Relaxed structures from a DFT study of these cases:
- a Si dangling bond (backed by three Si, a model of the Pb1 centre) with added SH near the interface of Si4O5N2 on Si(001)
- a Si dangling bond (backed by three Si, a model of the Pb1 centre) near the interface of Si4O5N2 on Si(001)

They can include metastable forms and reference structures, such as a clean host or a free molecule. Learned potentials proposed many of the starting structures, and made any amorphous part.

A periodic cell (H6N22O54SSi154), relaxed in HSE06:
237
Lattice="11.5491 0 0 0 11.5491 0 -0.5436 -0.5228 28.8671" pbc="T T T"
O 10.83 7.175 0.072
O 3.299 11.31 0.381
O 0.405 11.497 0.431
Si 10.313 11.429 0.528
Si 9.288 3.82 0.559
O 5.131 6.06 0.626
Si 4.945 11.251 0.642
Si 2.203 3.583 0.674
Si 4.584 7.574 0.714
Si 5.179 3.312 0.819
Si 9.438 7.412 0.966
Si 1.861 11.375 1.225
Si 2.334 7.688 1.323
Si 9.551 1.79 1.829
O 5.626 8.116 1.837
Si 9.609 9.553 1.952
Si 5.487 1.484 2.133
Si 5.463 5.252 2.055
Si 1.782 5.543 2.061
Si 9.377 5.503 2.223
Si 1.876 1.873 2.286
Si 5.583 9.695 2.319
Si 1.902 9.53 2.639
Si 7.584 1.737 3.277
Si 11.361 1.879 3.421
Si 7.396 5.61 3.427
Si 7.674 9.664 3.399
Si 3.655 5.594 3.533
Si 11.39 5.568 3.451
Si 11.34 9.473 3.58
Si 3.735 1.766 3.671
Si 3.814 9.639 3.88
Si 7.519 7.62 4.714
Si 11.367 -0.067 4.812
Si 7.613 -0.049 4.831
Si 7.503 3.662 4.752
Si 11.362 7.502 4.844
Si 3.723 3.724 4.949
Si 11.38 3.713 4.879
Si 3.731 7.537 4.917
Si 3.712 -0.02 5.142
Si 9.492 -0.075 6.222
Si 1.756 3.7 6.249
Si 5.667 3.7 6.248
Si 9.419 3.716 6.183
Si 1.751 7.549 6.204
Si 9.415 7.542 6.161
Si 5.674 7.567 6.214
Si 1.689 -0.092 6.267
Si 5.722 -0.079 6.281
Si 1.724 9.494 7.543
Si 9.457 9.497 7.522
Si 1.738 1.799 7.627
Si 5.665 1.805 7.638
Si 9.465 1.818 7.599
Si 1.76 5.643 7.593
Si 5.676 5.646 7.584
Si 9.429 5.642 7.562
Si 5.641 9.501 7.571
Si 3.697 1.769 8.932
Si 3.714 5.648 8.928
Si 11.369 5.646 8.938
Si 3.664 9.511 8.877
Si 7.558 9.506 8.928
Si 11.371 9.502 8.91
Si -0.169 1.798 8.973
Si 7.563 1.789 8.985
Si 7.554 5.645 8.98
Si 3.671 -0.155 10.289
Si -0.162 -0.147 10.319
Si 7.539 -0.144 10.337
Si -0.16 3.713 10.307
Si 3.699 3.691 10.27
Si 7.543 3.705 10.309
Si -0.161 7.604 10.278
Si 3.672 7.613 10.26
Si 7.549 7.601 10.297
Si 1.786 3.672 11.641
Si 5.609 3.695 11.639
Si 9.458 3.66 11.636
Si 9.48 7.623 11.639
Si 5.593 7.675 11.614
Si 1.775 -0.159 11.69
Si 5.574 -0.151 11.667
Si 9.472 -0.142 11.693
Si 1.758 7.574 11.658
Si 9.498 5.63 12.849
Si 5.545 5.707 12.845
Si 5.571 1.766 13.019
Si 1.766 5.6 12.962
Si 1.756 1.767 13.06
Si 9.456 1.772 13.063
Si 1.811 9.474 13.082
Si 5.623 9.534 13.115
Si 9.46 9.508 13.083
Si 7.524 5.783 14.033
Si -0.2 5.447 14.251
Si 3.704 5.68 14.303
Si -0.173 1.718 14.442
Si 7.487 1.726 14.379
Si 3.682 1.817 14.435
Si -0.142 9.429 14.403
Si 3.719 9.464 14.526
Si 7.562 9.636 14.515
Si 7.33 3.864 15.271
Si -0.117 7.37 15.527
Si 7.531 7.552 15.577
Si 3.615 3.814 15.735
Si -0.182 -0.226 15.808
Si 3.735 -0.096 15.813
Si -0.26 3.622 15.832
Si 3.741 7.473 15.862
Si 7.618 -0.008 16.059
Si 9.062 3.859 16.737
Si 5.625 4.447 16.784
Si 9.484 7.08 16.758
Si 5.783 6.798 16.931
Si 1.695 6.872 16.915
Si 1.748 0.191 17.017
H 1.733 1.69 17.016
Si 1.71 4.369 17.056
Si 5.571 -0.038 17.314
N 9.28 5.429 17.392
Si 9.677 -0.037 17.473
O 8.291 2.76 17.764
O 1.392 7.834 18.216
O 5.351 10.115 18.207
O 6.032 3.947 18.328
N 5.638 1.345 18.428
N 9.757 7.629 18.397
O 9.467 10.226 18.439
O 10.23 1.11 18.539
O 1.991 3.698 18.537
O 6.278 6.98 18.488
Si 6.892 2.597 18.596
Si 9.688 6.004 18.927
Si 1.841 -0.057 19.35
O 11.123 5.437 19.423
Si 9.381 8.932 19.403
N 3.554 -0.107 19.611
O 3.414 8.663 19.569
Si 4.421 9.938 19.551
Si 1.808 8.364 19.676
Si 4.532 1.316 19.792
N 1.039 1.48 19.939
Si 7.131 7.061 19.865
Si 10.864 1.31 20.038
Si 1.918 3.029 20.016
N 7.796 8.662 20.001
N 1.185 9.981 20.031
O 7.395 2.309 20.098
N 8.467 5.913 20.098
N 3.472 2.511 20.573
O 1.341 7.09 20.658
O 10.373 9.019 20.733
O 7.549 -0.309 20.805
Si 0.429 5.689 20.782
O 5.41 9.701 20.805
O 10.612 -0.023 20.903
O 10.144 2.474 20.913
O 1.313 4.288 20.945
H 6.133 6.835 20.913
Si 7.012 9.736 21.06
Si 7.037 1.178 21.225
Si -0.099 10.177 21.16
N 5.359 1.154 21.338
Si 8.99 5.625 21.701
N 10.722 5.836 21.978
H 2.897 0.496 22.082
Si 3.869 1.592 22.072
O 8.609 4.14 22.209
Si 9.239 2.658 22.269
O 7.979 1.643 22.449
O 8.075 6.675 22.532
O 7.314 9.258 22.589
O 0.554 10.349 22.644
O 5.634 7.425 23.348
Si 7.221 7.805 23.298
O 3.939 2.013 23.647
O 10.138 2.435 23.584
H 1.188 4.715 23.673
Si 10.928 6.174 23.653
O 10.781 7.786 23.867
Si 0.995 10.861 24.142
H 6.977 4.42 24.246
N 0.809 5.445 24.258
O 3.23 8.086 24.282
O 2.495 -0.087 24.372
O 9.627 5.575 24.431
O 0.024 0.514 24.586
Si 4.697 7.498 24.662
Si 3.574 1.009 24.916
Si 10.473 1.63 24.941
N 7.818 7.737 24.902
N 7.056 4.943 25.106
N 0.844 9.438 25.089
Si 10.846 8.715 25.2
O 4.568 6.009 25.328
Si 8.337 6.064 25.28
O 4.906 0.235 25.42
O 9.768 9.901 25.387
Si 2.178 8.462 25.476
O 9.201 0.891 25.617
N 5.365 8.583 25.826
Si 1.312 5.505 25.91
O 11.034 2.704 25.993
Si 7.047 8.803 26.035
O 3.034 1.917 26.141
Si 5.694 5.128 26.127
O 1.808 7.026 26.12
N 7.267 10.527 26.061
O 2.442 4.425 26.34
Si 8.906 10.981 26.253
O 10.699 7.726 26.444
O 2.957 9.359 26.572
Si 5.916 -0.101 26.663
N 5.076 3.657 26.771
N 8.781 6.039 26.916
Si 3.382 3.273 26.996
N -0.02 5.19 26.965
Si 4.431 9.087 27.159
O 6.45 1.284 27.312
Si -0.4 3.56 27.348
Si 10.384 6.408 27.332
O 6.224 6.017 27.388
O 7.447 8.324 27.537
O 9.289 10.955 27.836
Si 6.055 2.751 27.919
Si 7.579 6.732 27.921
N 5.066 10.52 27.883
O 4.269 7.913 28.246
H 1.92 8.842 28.239
O 0.705 2.824 28.251
O 9.862 3.533 28.29
O 7.408 3.425 28.489
S 0.811 8.183 28.595
N 3.179 3.016 28.721
